Relaxed point defects in Cd4Se3S (Pmn21)

Each is one defect in a periodic cell, named by the atoms that it adds and removes. Nearby atoms may have rearranged, and its site needn't be the most stable one. Unless it was free, the lattice is the bulk crystal's, which may come from another functional.

Au in place of one Cd atom (AuCd23S6Se18, charge +3), relaxed in r2SCAN+rVV10:
48
Lattice="0 7.3994 -6.9657 8.5442 0 -6.9657 -8.5442 -7.3994 -6.9657" pbc="T T T"
Cd 0.068 -1.321 -17.441
Cd 2.197 2.481 -16.681
Se -2.158 -2.387 -16.594
Se 0.004 1.137 -16.467
Se 0.428 -4.956 -14.726
Cd -3.897 0.964 -14.147
Cd -2.004 -2.47 -14.008
Cd 2.131 -1.911 -13.997
Cd 4.344 1.187 -13.967
Cd 6.428 4.862 -13.951
Cd -0.069 1.169 -13.78
Au -0.545 -6.714 -13.349
Se 2.155 2.431 -13.142
Se -2.196 -4.947 -13.009
Se -4.215 -1.313 -13.015
S -0.028 -1.272 -13.018
Se -2.193 2.489 -12.979
Cd -6.157 -4.906 -10.556
Cd 6.215 2.591 -10.556
Cd -0.004 -1.202 -10.483
Cd 2.19 2.475 -10.491
Cd 4.304 6.321 -10.541
Cd -4.213 -1.123 -10.386
Cd 4.298 -1.09 -10.39
Cd -2.082 -4.92 -10.318
Cd -2.158 2.497 -10.327
S -4.209 -6.128 -9.61
Se -6.328 -2.483 -9.551
Se -2.111 -2.437 -9.557
Se 2.151 -2.367 -9.568
S -4.222 1.24 -9.555
Se 0.036 1.263 -9.603
S 4.273 1.308 -9.64
Se -2.126 5.013 -9.586
Se 2.244 4.976 -9.622
Cd 4.27 1.141 -7.15
Cd 0.087 1.107 -6.991
Cd 2.204 4.918 -7.034
Cd -1.981 -2.454 -6.944
Cd 2.051 -2.421 -6.907
Se 4.293 -1.264 -6.167
Se -2.052 2.395 -6.163
Se 2.218 2.444 -6.163
Se -4.166 -1.267 -6.045
S 0.021 -1.218 -6.022
S 0.041 5.896 -6.047
Cd 0.071 -1.353 -3.504
Se 0.004 1.385 -2.839

Au in place of one Cd atom (AuCd23S6Se18, charge +2, atomic moments summing to 0.7 μB), relaxed in r2SCAN+rVV10:
48
Lattice="0 7.3994 -6.9657 8.5442 0 -6.9657 -8.5442 -7.3994 -6.9657" pbc="T T T"
Cd 0.082 -1.244 -17.525
Se -2.082 -2.35 -16.541
Se -0.011 1.202 -16.507
Cd 2.22 2.495 -16.545
Cd -4.497 1.137 -14.266
Cd 1.956 -2.302 -14.133
Cd -2.098 -2.336 -13.932
Cd 6.436 4.754 -13.923
Cd 4.294 1.107 -13.829
Cd -0.197 1.151 -13.829
Au -0.659 -6.726 -13.258
Se -2.206 -4.839 -13.053
Se -2.423 2.385 -13.1
Se 2.062 2.41 -13.147
S -0.012 -1.266 -13.033
Se -4.291 -1.153 -13.038
Cd -6.082 -4.814 -10.776
Cd 4.374 6.312 -10.559
Cd 0.021 -1.19 -10.501
Cd -2.167 2.542 -10.471
Cd 2.253 2.461 -10.48
Cd -2.083 -4.805 -10.397
Cd 4.329 -1.138 -10.42
Cd -4.159 -0.992 -10.401
Cd 6.419 2.562 -10.303
S -4.175 -6.09 -9.763
Se -6.275 -2.405 -9.725
Se 0.018 1.301 -9.665
S 4.353 1.275 -9.661
Se 2.288 4.981 -9.66
Se -2.069 5.019 -9.576
Se -2.101 -2.357 -9.51
Se 2.157 -2.336 -9.514
S -4.154 1.321 -9.428
Se -7.321 -5.392 -7.44
Cd 4.336 1.15 -7.139
Cd -0.035 1.062 -7.049
Cd 2.212 4.92 -7.049
Cd -2.088 -2.5 -6.87
Cd 2.016 -2.405 -6.846
Se 2.151 2.387 -6.355
Se 4.312 -1.293 -6.189
Se -4.376 -1.408 -6.077
S 0.04 5.873 -6.115
S -0.056 -1.241 -5.991
Se -2.083 2.32 -5.967
Cd 0.12 -1.225 -3.451
Se 0.319 1.442 -2.61

Au in place of one Cd atom (AuCd23S6Se18, charge +1), loosely relaxed in r2SCAN+rVV10:
48
Lattice="0 7.3994 -6.9657 8.5442 0 -6.9657 -8.5442 -7.3994 -6.9657" pbc="T T T"
Cd -0.012 -1.194 -17.538
Cd 2.138 2.56 -17.412
Se -2.147 -2.432 -16.592
Se -0.023 1.272 -16.551
Cd -2.16 -2.511 -13.962
Cd 2.119 -2.483 -13.972
Cd -4.268 1.238 -14.036
Cd 4.263 1.222 -14.043
Cd -0.008 -6.259 -13.929
Cd 0.002 1.08 -13.916
Cd 6.451 4.93 -13.898
Se -2.151 -4.982 -13.068
S -0.024 -1.397 -13.12
Se -4.293 -1.224 -13.096
Se -2.11 2.432 -13.088
Se 2.114 2.427 -13.092
Au 0.034 -1.035 -10.785
Cd -4.297 -1.088 -10.458
Cd 4.262 6.281 -10.451
Cd -6.343 -4.936 -10.439
Cd -2.195 -4.833 -10.434
Cd 4.33 -1.183 -10.449
Cd -2.158 2.36 -10.439
Cd 2.219 2.37 -10.44
Cd 6.376 2.458 -10.442
Se -2.075 -2.269 -9.672
Se 2.048 -2.266 -9.66
S -4.251 -6.11 -9.609
Se -6.415 -2.421 -9.633
S 4.311 1.216 -9.616
S -4.328 1.325 -9.619
Se -2.112 4.864 -9.587
Se 2.151 4.879 -9.602
Se 0.029 1.081 -9.479
Cd 4.259 1.205 -7.075
Cd -2.077 -2.451 -7.014
Cd 2.044 -2.451 -6.989
Cd 2.062 4.938 -6.955
Cd 0.003 1.091 -6.81
Se -6.416 -4.961 -6.114
S -0.016 -1.314 -6.068
Se 4.244 -1.259 -6.129
Se -4.264 -1.247 -6.13
Se -2.145 2.423 -6.116
Se 2.142 2.439 -6.113
S -0.013 6.143 -6.135
Cd 0.017 -1.262 -3.53
Se 0.013 1.218 -2.639

Au in place of one Cd atom (AuCd23S6Se18, charge -1), loosely relaxed in r2SCAN+rVV10:
48
Lattice="0 7.3994 -6.9657 8.5442 0 -6.9657 -8.5442 -7.3994 -6.9657" pbc="T T T"
Cd 0.076 -1.253 -17.53
Cd 2.204 2.436 -17.548
Se -2.12 -2.433 -16.596
Se 0.019 1.233 -16.598
Cd 4.264 1.199 -14.055
Cd 0.008 1.093 -13.958
Cd -4.358 1.294 -13.992
Cd 0.115 -6.219 -13.894
Cd -2.107 -2.489 -13.95
Au 1.969 -1.936 -13.936
Cd 6.462 4.954 -13.935
Se -2.113 -4.986 -13.091
Se -4.283 -1.213 -13.119
Se -2.12 2.428 -13.104
Se 2.129 2.431 -13.089
S -0.124 -1.241 -13.041
Cd 0.019 -1.251 -10.533
Cd -4.299 -1.143 -10.469
Cd 4.272 -1.123 -10.491
Cd -2.181 2.448 -10.466
Cd -6.338 -4.898 -10.399
Cd -2.181 -4.937 -10.44
Cd 2.199 2.451 -10.45
Cd 6.371 2.456 -10.443
Cd 4.286 6.281 -10.439
S -4.264 -6.135 -9.594
Se 2.163 -2.467 -9.613
Se -2.151 -2.434 -9.6
Se 0.007 1.232 -9.592
S -4.274 1.269 -9.631
S 4.278 1.265 -9.601
Se -2.143 4.957 -9.612
Se 2.151 4.954 -9.601
Se -6.384 -2.427 -9.544
Cd 4.273 1.236 -7.06
Cd -2.089 -2.465 -6.954
Cd 2.082 -2.474 -6.985
Cd -0.005 1.133 -6.949
Cd 2.075 4.942 -6.947
Se -6.413 -4.738 -6.214
S 0.014 -1.269 -6.126
Se -4.253 -1.238 -6.139
Se 4.263 -1.235 -6.122
Se -2.141 2.45 -6.126
Se 2.129 2.439 -6.097
S -0.005 6.154 -6.144
Cd 0.01 -1.233 -3.587
Se 0.009 1.225 -2.633

Au in place of one Cd atom (AuCd47S12Se36, atomic moments summing to 0.7 μB), loosely relaxed in r2SCAN+rVV10:
96
Lattice="8.5442 7.3994 -6.9657 -8.5442 7.3994 -6.9657 0 14.7988 6.9657" pbc="T T T"
Cd -0.002 13.596 -10.566
Se -2.131 12.368 -9.601
Se 2.132 12.369 -9.601
Se 0.003 16.067 -9.633
Se -0.004 23.386 -9.438
Cd -4.253 8.653 -7.076
Cd 4.256 8.651 -7.075
Cd -4.274 16.074 -7.07
Cd 4.277 16.074 -7.071
Cd -2.065 19.825 -7.084
Cd 2.07 19.818 -7.079
Cd -0.002 8.557 -6.981
Cd -6.359 12.312 -7.001
Cd 6.357 12.316 -7.009
Cd -2.074 12.386 -6.955
Cd 2.072 12.383 -6.954
Cd -0.002 15.983 -6.99
Cd -0.002 23.33 -6.76
Se -2.131 17.329 -6.181
Se 2.131 17.322 -6.179
Se -6.395 9.844 -6.109
Se -2.12 9.879 -6.121
Se 2.12 9.876 -6.122
Se 6.394 9.85 -6.109
Se -4.252 13.618 -6.109
S -0.001 13.598 -6.13
Se 4.25 13.617 -6.112
S 0.002 20.921 -6.073
Se -2.164 24.677 -6.113
Se 2.164 24.675 -6.116
S 0 28.371 -6.142
Cd -0.001 6.146 -3.59
Cd 0 13.564 -3.591
Cd -4.314 6.323 -3.484
Cd 4.311 6.325 -3.481
Cd -2.181 9.833 -3.471
Cd 2.182 9.835 -3.474
Cd -6.379 9.999 -3.454
Cd 6.385 10 -3.454
Cd -6.364 17.167 -3.451
Cd -2.188 17.27 -3.534
Cd 2.186 17.274 -3.536
Cd 0 20.938 -3.54
Cd -4.288 21.032 -3.498
Cd 4.286 21.036 -3.497
Cd -2.213 24.659 -3.464
Cd 2.213 24.663 -3.467
Cd -4.292 13.609 -3.441
Cd 4.284 13.617 -3.447
Cd 6.358 17.171 -3.449
Se 6.569 12.54 -2.752
Se -2.179 4.964 -2.683
Se 2.182 4.966 -2.678
Se -6.568 12.53 -2.743
S -4.236 16.039 -2.667
Se 0.002 16.039 -2.685
S 4.237 16.042 -2.664
Se -6.416 19.701 -2.659
Se 6.418 19.704 -2.657
Se 0.003 23.433 -2.662
Se 0.003 8.597 -2.618
S -4.306 8.717 -2.646
S 4.315 8.723 -2.646
Se -2.127 12.334 -2.625
Se 2.134 12.333 -2.624
Se -2.157 19.744 -2.623
Se 2.161 19.746 -2.62
S -4.28 23.429 -2.649
S 4.284 23.433 -2.648
Cd -4.255 16.039 -0.13
Cd 4.258 16.037 -0.128
Cd -0.002 1.177 0.002
Cd -0.004 8.448 0.035
Cd -2.07 12.329 0.024
Cd 2.068 12.323 0.027
Cd -0.001 15.947 -0.04
Cd -6.466 19.773 -0.011
Cd -2.087 19.759 0.023
Cd 2.087 19.756 0.027
Cd 6.466 19.775 -0.012
S -0.002 5.991 0.717
Se -4.269 13.575 0.821
S 0 13.562 0.833
Se 4.269 13.571 0.818
Se 2.122 17.25 0.834
Se -2.122 17.253 0.833
Se -4.279 20.995 0.838
S 0 20.965 0.834
Se 4.278 20.995 0.84
Se -2.098 9.823 0.873
Se 2.096 9.818 0.872
Au -0.008 6.63 2.986
Cd -0.001 13.56 3.374
Cd -2.196 17.247 3.475
Cd 2.197 17.251 3.475
Se 0.003 16.025 4.321
